Relaxed structures from a DFT study of Cu on Ga's site at the Ga core of the 30° Shockley partial in GaAs (F-43m)

They can include metastable forms and reference structures, such as a clean host or a free molecule. Learned potentials proposed many of the starting structures, and made any amorphous part.

The defect in the perfect supercell (As288CuGa287, charge -1, net moment 1 μB), relaxed in r2SCAN:
576
Lattice="20.8284 -19.6372 0 20.8284 19.6372 0 0 0 16.0337" pbc="T T T"
As 20.827 -17.183 0
Ga 23.14 -16.366 0
As 16.199 -13.908 0
As 23.14 -13.911 0
Ga 18.513 -13.091 0
Ga 25.454 -13.093 0
As 11.57 -10.637 0
As 18.512 -10.635 0
As 25.452 -10.64 0.001
Ga 13.884 -9.818 0
Ga 20.828 -9.818 0
As 13.885 -7.363 0
As 20.829 -7.363 0
Ga 9.255 -6.545 0
Ga 16.2 -6.544 0
Ga 23.147 -6.548 -0.001
As 9.257 -4.09 0
As 16.201 -4.089 0
As 23.149 -4.092 -0.001
Ga 4.624 -3.274 0
Ga 11.571 -3.27 0
Ga 18.517 -3.271 -0.001
As 4.627 -0.82 0
As 11.572 -0.816 0
As 18.516 -0.816 -0.001
As 39.342 -0.819 -0.001
Ga 6.941 0.001 0
Ga 13.886 0.006 0
Ga 20.832 0.001 -0.001
As 27.775 2.448 -0.001
As 6.942 2.454 0
As 13.885 2.46 -0.001
As 20.829 2.456 0
As 34.714 2.455 0
Ga 9.256 3.277 0
Ga 16.198 3.285 -0.001
Ga 23.144 3.272 -0.001
Ga 37.028 3.273 0
As 9.256 5.729 -0.001
As 23.141 5.727 0
As 30.086 5.724 -0.001
Ga 25.456 6.544 0
Ga 32.399 6.545 0
Ga 11.569 6.564 0
Ga 18.508 6.556 0
As 25.455 8.999 0
Ga 20.817 9.821 0
Ga 27.768 9.817 0
Ga 13.869 9.89 0.009
As 27.77 12.272 -0.001
Ga 16.134 13.081 0.013
Ga 23.132 13.09 -0.001
As 23.139 15.545 -0.001
Ga 18.501 16.36 0
Ga 20.824 19.635 0
Ga 19.669 -16.365 2.004
As 19.669 -13.91 2.004
As 26.613 -13.91 2.004
Ga 15.041 -13.091 2.004
Ga 21.983 -13.092 2.004
As 15.041 -10.636 2.004
As 21.983 -10.637 2.005
As 28.93 -10.636 2.002
Ga 10.412 -9.819 2.004
Ga 17.356 -9.817 2.004
Ga 24.299 -9.82 2.004
As 10.413 -7.363 2.004
As 17.357 -7.362 2.004
As 24.303 -7.365 2.003
As 31.255 -7.362 1.996
Ga 26.624 -6.553 1.996
Ga 33.592 -6.574 1.996
Ga 12.727 -6.544 2.004
Ga 19.673 -6.545 2.004
As 5.784 -4.092 2.004
As 12.729 -4.089 2.004
As 19.674 -4.09 2.004
As 26.628 -4.097 1.999
As 33.56 -4.107 1.998
Ga 8.098 -3.272 2.004
Ga 15.044 -3.27 2.004
Ga 21.992 -3.274 2.002
Ga 28.954 -3.293 1.984
Ga 35.868 -3.282 1.995
As 1.156 -0.819 2.004
As 8.1 -0.818 2.004
As 15.043 -0.815 2.003
As 21.989 -0.819 2.003
As 28.938 -0.832 1.998
As 35.871 -0.822 2.002
Ga 3.469 -0.001 2.004
Ga 10.414 0.003 2.004
Ga 17.358 0.005 2.003
Ga 24.306 -0.004 2.002
Ga 31.253 -0.015 1.994
Ga 38.182 -0.003 2.002
As 31.246 2.446 2.001
As 3.47 2.454 2.004
As 10.414 2.456 2.004
As 17.356 2.459 2.002
As 24.302 2.452 2.003
As 38.184 2.453 2.004
Ga 5.785 3.274 2.004
Ga 12.728 3.28 2.004
Ga 19.671 3.277 2.004
Ga 26.618 3.268 2.002
Ga 33.557 3.271 2.003
As 12.727 5.732 2.003
As 19.668 5.73 2.003
As 26.614 5.724 2.004
As 33.556 5.727 2.004
Ga 21.983 6.547 2.004
Ga 28.928 6.543 2.003
Ga 8.1 6.55 2.003
Ga 15.039 6.558 2.004
As 15.034 9.009 2
As 21.981 9.001 2.003
As 28.927 8.999 2.004
Ga 10.419 9.825 1.996
Ga 17.346 9.827 2.006
Ga 24.295 9.817 2.004
As 17.352 12.278 2.002
As 24.296 12.272 2.003
Ga 19.662 13.09 2.006
Ga 26.61 13.09 2.003
As 19.669 15.545 2.003
Ga 21.981 16.362 2.004
As 20.827 -17.184 4.008
Ga 23.141 -16.365 4.008
As 16.198 -13.91 4.008
As 23.141 -13.91 4.008
Ga 18.512 -13.091 4.008
Ga 25.456 -13.091 4.008
As 11.569 -10.637 4.008
As 18.512 -10.636 4.009
As 25.457 -10.637 4.008
Ga 13.884 -9.818 4.008
Ga 20.827 -9.818 4.009
Ga 27.775 -9.819 4.005
As 13.885 -7.362 4.008
As 20.829 -7.363 4.008
As 27.775 -7.366 4.005
Ga 30.097 -6.555 3.996
Ga 9.255 -6.545 4.008
Ga 16.199 -6.543 4.008
Ga 23.146 -6.547 4.007
As 9.257 -4.091 4.008
As 16.201 -4.089 4.008
As 23.15 -4.092 4.006
As 30.093 -4.098 4.004
As 37.027 -4.094 4.006
Ga 4.626 -3.274 4.008
Ga 11.571 -3.271 4.008
Ga 18.517 -3.27 4.008
Ga 25.469 -3.279 4.003
Ga 32.411 -3.283 3.997
As 4.628 -0.819 4.008
As 11.572 -0.817 4.008
As 18.516 -0.815 4.008
As 25.463 -0.823 4.006
As 32.403 -0.824 4.005
As 39.341 -0.82 4.008
Ga 6.942 0.001 4.008
Ga 13.886 0.004 4.008
Ga 20.832 0.001 4.008
Ga 27.781 -0.011 4.003
Ga 34.716 -0.005 4.005
As 27.775 2.447 4.006
As 6.943 2.455 4.008
As 13.886 2.457 4.008
As 20.829 2.456 4.008
As 34.714 2.452 4.008
Ga 9.257 3.277 4.008
Ga 16.2 3.277 4.008
Ga 23.145 3.271 4.008
Ga 30.089 3.266 4.005
Ga 37.027 3.271 4.008
As 9.257 5.729 4.008
As 16.198 5.73 4.008
As 23.142 5.727 4.008
As 30.086 5.723 4.007
Ga 18.512 6.549 4.009
Ga 25.456 6.543 4.008
Ga 32.398 6.545 4.008
Ga 11.573 6.552 4.008
As 11.572 9.003 4.006
As 18.511 9.002 4.008
As 25.455 8.998 4.008
Ga 13.889 9.82 4.011
Ga 20.824 9.819 4.009
Ga 27.768 9.817 4.008
As 13.889 12.27 4.023
As 20.828 12.273 4.009
As 27.769 12.272 4.008
Ga 16.2 13.086 4.01
Ga 23.14 13.09 4.009
As 23.142 15.545 4.008
Ga 18.51 16.36 4.007
Ga 20.825 19.635 4.008
Ga 19.669 -16.366 6.012
As 19.669 -13.91 6.012
As 26.614 -13.909 6.012
Ga 15.041 -13.091 6.012
Ga 21.984 -13.092 6.012
As 15.041 -10.636 6.012
As 21.984 -10.637 6.012
As 28.93 -10.636 6.012
Ga 10.412 -9.819 6.013
Ga 17.355 -9.817 6.012
Ga 24.301 -9.819 6.012
As 10.413 -7.363 6.013
As 17.357 -7.362 6.012
As 24.302 -7.365 6.011
As 31.243 -7.364 6.01
Ga 26.62 -6.55 6.011
Ga 12.727 -6.544 6.013
Ga 19.672 -6.544 6.012
Ga 33.561 -6.55 6.013
As 5.785 -4.092 6.013
As 12.729 -4.09 6.012
As 19.675 -4.089 6.012
As 26.621 -4.095 6.011
As 33.557 -4.093 6.01
Ga 8.099 -3.272 6.013
Ga 15.044 -3.27 6.012
Ga 21.993 -3.274 6.012
Ga 28.94 -3.282 6.01
Ga 35.872 -3.28 6.011
As 1.156 -0.819 6.012
As 8.1 -0.818 6.013
As 15.044 -0.816 6.013
As 21.99 -0.819 6.012
As 28.933 -0.825 6.011
As 35.87 -0.822 6.012
Ga 3.469 0 6.012
Ga 10.414 0.003 6.013
Ga 17.359 0.004 6.013
Ga 24.307 -0.005 6.012
Ga 31.248 -0.006 6.01
Ga 38.183 -0.004 6.012
As 3.471 2.454 6.012
As 10.414 2.456 6.013
As 17.357 2.458 6.014
As 24.302 2.451 6.012
As 31.244 2.451 6.011
As 38.184 2.453 6.012
Ga 5.785 3.275 6.012
Ga 12.729 3.277 6.013
Ga 19.672 3.275 6.013
Ga 26.618 3.266 6.012
Ga 33.557 3.27 6.012
As 12.728 5.729 6.013
As 19.669 5.729 6.014
As 26.614 5.723 6.012
As 33.556 5.727 6.012
Ga 8.101 6.549 6.012
Ga 15.043 6.548 6.015
Ga 21.984 6.546 6.014
Ga 28.928 6.542 6.012
As 15.043 8.997 6.016
As 21.983 9 6.014
As 28.927 8.998 6.012
Ga 10.419 9.82 6.012
Ga 17.355 9.82 6.015
Ga 24.297 9.817 6.014
As 17.36 12.273 6.015
As 24.299 12.272 6.014
Ga 19.671 13.089 6.014
Ga 26.612 13.09 6.013
As 19.671 15.545 6.013
Ga 21.983 16.362 6.013
As 20.827 -17.183 8.017
Ga 23.141 -16.365 8.017
As 16.198 -13.91 8.016
As 23.141 -13.91 8.017
Ga 18.512 -13.091 8.016
Ga 25.456 -13.091 8.017
As 11.57 -10.636 8.017
As 18.512 -10.636 8.016
As 25.457 -10.637 8.016
Ga 13.884 -9.817 8.017
Ga 20.827 -9.818 8.016
Ga 27.774 -9.819 8.018
As 13.885 -7.362 8.017
As 20.828 -7.363 8.016
As 27.774 -7.365 8.016
Ga 30.095 -6.554 8.023
Ga 9.255 -6.545 8.017
Ga 16.2 -6.543 8.017
Ga 23.145 -6.547 8.016
As 9.257 -4.091 8.017
As 16.201 -4.089 8.017
As 23.149 -4.092 8.017
As 30.092 -4.097 8.017
As 37.027 -4.093 8.018
Ga 4.627 -3.274 8.017
Ga 11.571 -3.271 8.017
Ga 18.517 -3.271 8.017
Ga 25.469 -3.279 8.019
Ga 32.409 -3.28 8.02
As 4.628 -0.819 8.017
As 11.572 -0.817 8.017
As 18.516 -0.816 8.018
As 25.463 -0.823 8.017
As 32.402 -0.822 8.015
As 39.341 -0.82 8.017
Ga 6.942 0.001 8.017
Ga 13.886 0.004 8.017
Ga 20.833 0 8.017
Ga 27.781 -0.01 8.019
Ga 34.715 -0.005 8.018
As 27.775 2.448 8.017
As 6.943 2.455 8.017
As 13.885 2.458 8.018
As 20.829 2.455 8.018
As 34.714 2.453 8.016
Ga 9.257 3.277 8.017
Ga 16.199 3.279 8.02
Ga 23.145 3.271 8.017
Ga 30.088 3.268 8.017
Ga 37.027 3.271 8.016
As 9.257 5.73 8.018
As 16.197 5.733 8.023
As 23.142 5.726 8.018
As 30.085 5.724 8.017
Ga 18.511 6.55 8.02
Ga 25.457 6.543 8.017
Ga 32.399 6.545 8.016
Ga 11.572 6.552 8.018
As 11.571 9.003 8.019
As 18.509 9.003 8.022
As 25.455 8.998 8.018
Ga 13.887 9.822 8.02
Ga 20.823 9.819 8.019
Ga 27.769 9.816 8.017
As 13.887 12.272 8.006
As 20.826 12.273 8.021
As 27.77 12.272 8.018
Ga 16.198 13.087 8.019
Ga 23.139 13.09 8.019
As 23.142 15.545 8.017
Ga 18.51 16.36 8.017
Ga 20.825 19.635 8.017
Ga 19.669 -16.365 10.021
As 19.669 -13.91 10.02
As 26.613 -13.91 10.021
Ga 15.041 -13.091 10.02
Ga 21.983 -13.092 10.021
As 15.041 -10.635 10.021
As 21.983 -10.637 10.02
As 28.929 -10.635 10.022
Ga 10.412 -9.819 10.021
Ga 17.356 -9.817 10.021
Ga 24.298 -9.82 10.02
Ga 31.247 -9.81 10.028
As 10.413 -7.363 10.021
As 17.357 -7.362 10.021
As 24.301 -7.365 10.02
As 31.249 -7.36 10.024
Ga 26.62 -6.553 10.024
Ga 33.582 -6.565 10.027
Ga 12.727 -6.544 10.021
Ga 19.673 -6.545 10.021
As 5.785 -4.092 10.021
As 12.729 -4.089 10.021
As 19.675 -4.09 10.021
As 26.627 -4.097 10.023
As 33.557 -4.101 10.019
Ga 8.098 -3.272 10.021
Ga 15.044 -3.27 10.021
Ga 21.992 -3.274 10.021
Ga 28.952 -3.291 10.036
Ga 35.867 -3.281 10.027
As 1.156 -0.819 10.021
As 8.1 -0.818 10.021
As 15.044 -0.815 10.022
As 21.989 -0.819 10.021
As 28.937 -0.83 10.023
As 35.871 -0.821 10.021
Ga 3.469 -0.001 10.021
Ga 10.414 0.003 10.021
Ga 17.358 0.005 10.022
Ga 24.307 -0.004 10.022
Ga 31.251 -0.01 10.025
Ga 38.182 -0.003 10.022
As 31.245 2.449 10.021
As 3.471 2.454 10.021
As 10.414 2.456 10.021
As 17.356 2.459 10.024
As 24.302 2.452 10.021
As 38.184 2.454 10.02
Ga 5.785 3.274 10.021
Ga 12.728 3.28 10.022
Ga 19.672 3.276 10.022
Ga 26.618 3.268 10.022
Ga 33.557 3.272 10.02
As 12.726 5.732 10.024
As 19.669 5.73 10.024
As 26.614 5.724 10.021
As 33.556 5.728 10.02
Ga 21.983 6.547 10.022
Ga 28.928 6.543 10.021
Ga 8.1 6.55 10.022
Ga 15.037 6.562 10.027
As 15.03 9.016 10.035
As 21.982 9.001 10.024
As 28.927 8.998 10.021
Ga 17.344 9.828 10.025
Ga 24.296 9.817 10.022
As 17.346 12.28 10.031
As 24.296 12.272 10.024
Ga 19.659 13.091 10.024
Ga 26.61 13.09 10.022
As 19.669 15.546 10.022
Ga 21.981 16.362 10.021
As 20.827 -17.183 12.025
Ga 23.14 -16.365 12.025
As 16.199 -13.908 12.024
As 23.14 -13.911 12.025
Ga 18.513 -13.09 12.025
Ga 25.454 -13.093 12.025
As 11.57 -10.637 12.025
As 18.513 -10.635 12.025
As 25.452 -10.64 12.023
Ga 13.884 -9.818 12.025
Ga 20.828 -9.818 12.025
Ga 27.767 -9.82 12.028
As 13.885 -7.362 12.025
As 20.829 -7.363 12.025
As 27.778 -7.368 12.023
Ga 9.255 -6.545 12.025
Ga 16.2 -6.544 12.025
Ga 23.147 -6.548 12.025
As 9.257 -4.09 12.025
As 16.201 -4.089 12.025
As 23.149 -4.093 12.025
As 30.115 -4.117 12.031
As 37.025 -4.089 12.032
Ga 4.624 -3.274 12.025
Ga 11.571 -3.27 12.025
Ga 18.517 -3.271 12.025
Ga 25.469 -3.281 12.027
As 4.627 -0.819 12.025
As 11.572 -0.816 12.025
As 18.516 -0.816 12.026
As 25.464 -0.824 12.025
As 32.408 -0.834 12.025
As 39.343 -0.818 12.025
Ga 6.941 0.001 12.025
Ga 13.886 0.006 12.026
Ga 20.832 0.001 12.025
Ga 27.782 -0.01 12.027
Ga 34.715 -0.002 12.027
As 27.775 2.448 12.025
As 6.942 2.454 12.025
As 13.885 2.46 12.026
As 20.829 2.456 12.026
As 34.715 2.456 12.024
Ga 9.256 3.277 12.025
Ga 16.198 3.285 12.028
Ga 23.145 3.272 12.026
Ga 30.089 3.267 12.025
Ga 37.028 3.273 12.025
As 9.256 5.729 12.026
As 16.193 5.739 12.031
As 23.142 5.727 12.026
As 30.086 5.724 12.025
Ga 25.456 6.544 12.026
Ga 32.399 6.545 12.025
Ga 11.569 6.563 12.026
Ga 18.508 6.556 12.027
As 11.564 9.011 12.036
As 18.503 9.008 12.031
As 25.455 8.999 12.026
Ga 20.817 9.821 12.027
Ga 27.769 9.817 12.026
Ga 13.862 9.891 12.033
As 20.818 12.275 12.03
As 27.77 12.272 12.026
Ga 16.134 13.088 12.025
Ga 23.132 13.09 12.027
As 23.139 15.545 12.026
Ga 18.503 16.361 12.024
Ga 20.825 19.636 12.024
Ga 30.117 -6.586 12.069
Ga 32.444 -3.304 12.063
As 13.816 12.336 12.072
Ga 19.672 -16.36 14.029
As 19.671 -13.906 14.029
As 26.605 -13.919 14.029
Ga 15.042 -13.091 14.029
Ga 21.985 -13.09 14.029
As 28.911 -10.655 14.029
As 15.041 -10.636 14.029
As 21.984 -10.635 14.029
Ga 10.412 -9.819 14.029
Ga 17.356 -9.818 14.029
Ga 24.3 -9.819 14.029
Ga 31.208 -9.793 14.031
As 10.413 -7.363 14.029
As 17.357 -7.362 14.029
As 24.304 -7.365 14.029
As 31.335 -7.375 14.02
Ga 26.626 -6.556 14.028
Ga 12.727 -6.544 14.029
Ga 19.673 -6.545 14.029
Cu 33.55 -6.549 14.033
As 33.61 -4.18 14.017
As 5.784 -4.092 14.029
As 12.729 -4.089 14.029
As 19.674 -4.09 14.029
As 26.629 -4.098 14.028
Ga 8.098 -3.272 14.029
Ga 15.043 -3.27 14.029
Ga 21.992 -3.274 14.029
Ga 28.956 -3.293 14.027
Ga 35.847 -3.257 14.029
As 1.154 -0.821 14.029
As 8.1 -0.817 14.029
As 15.043 -0.815 14.029
As 21.989 -0.819 14.029
As 28.939 -0.832 14.028
As 35.883 -0.802 14.028
Ga 3.466 -0.004 14.029
Ga 10.414 0.004 14.029
Ga 17.358 0.005 14.03
Ga 24.307 -0.004 14.029
Ga 31.256 -0.014 14.028
Ga 38.19 0.008 14.029
As 3.467 2.45 14.029
As 31.246 2.447 14.029
As 10.414 2.458 14.029
As 17.356 2.46 14.03
As 24.302 2.452 14.029
As 38.189 2.462 14.029
Ga 5.78 3.268 14.029
Ga 12.727 3.284 14.03
Ga 19.671 3.278 14.03
Ga 26.618 3.268 14.029
Ga 33.558 3.27 14.029
As 12.725 5.737 14.03
As 19.668 5.732 14.03
As 26.614 5.724 14.03
As 33.556 5.727 14.029
Ga 8.09 6.539 14.03
Ga 21.982 6.548 14.03
Ga 28.928 6.543 14.029
Ga 15.032 6.578 14.031
As 15.017 9.032 14.034
As 21.98 9.002 14.03
As 28.927 8.999 14.03
Ga 17.332 9.838 14.031
Ga 24.294 9.818 14.03
As 17.323 12.288 14.033
As 24.296 12.273 14.03
Ga 19.639 13.089 14.031
Ga 26.609 13.091 14.03
As 19.664 15.545 14.029
Ga 21.976 16.36 14.03
Ga 27.768 -9.82 16.03
As 27.784 -7.369 16.031
Ga 30.125 -6.587 15.984
As 30.117 -4.119 16.021
As 37.024 -4.093 16.025
Ga 25.469 -3.281 16.029
Ga 32.448 -3.315 15.986
As 25.464 -0.824 16.032
As 32.411 -0.841 16.027
Ga 27.782 -0.01 16.029
Ga 34.715 -0.003 16.03
Ga 30.089 3.267 16.032
As 16.193 5.739 16.031
As 11.568 9.011 16.024
As 18.503 9.008 16.031
As 13.823 12.327 15.984
As 20.818 12.275 16.031
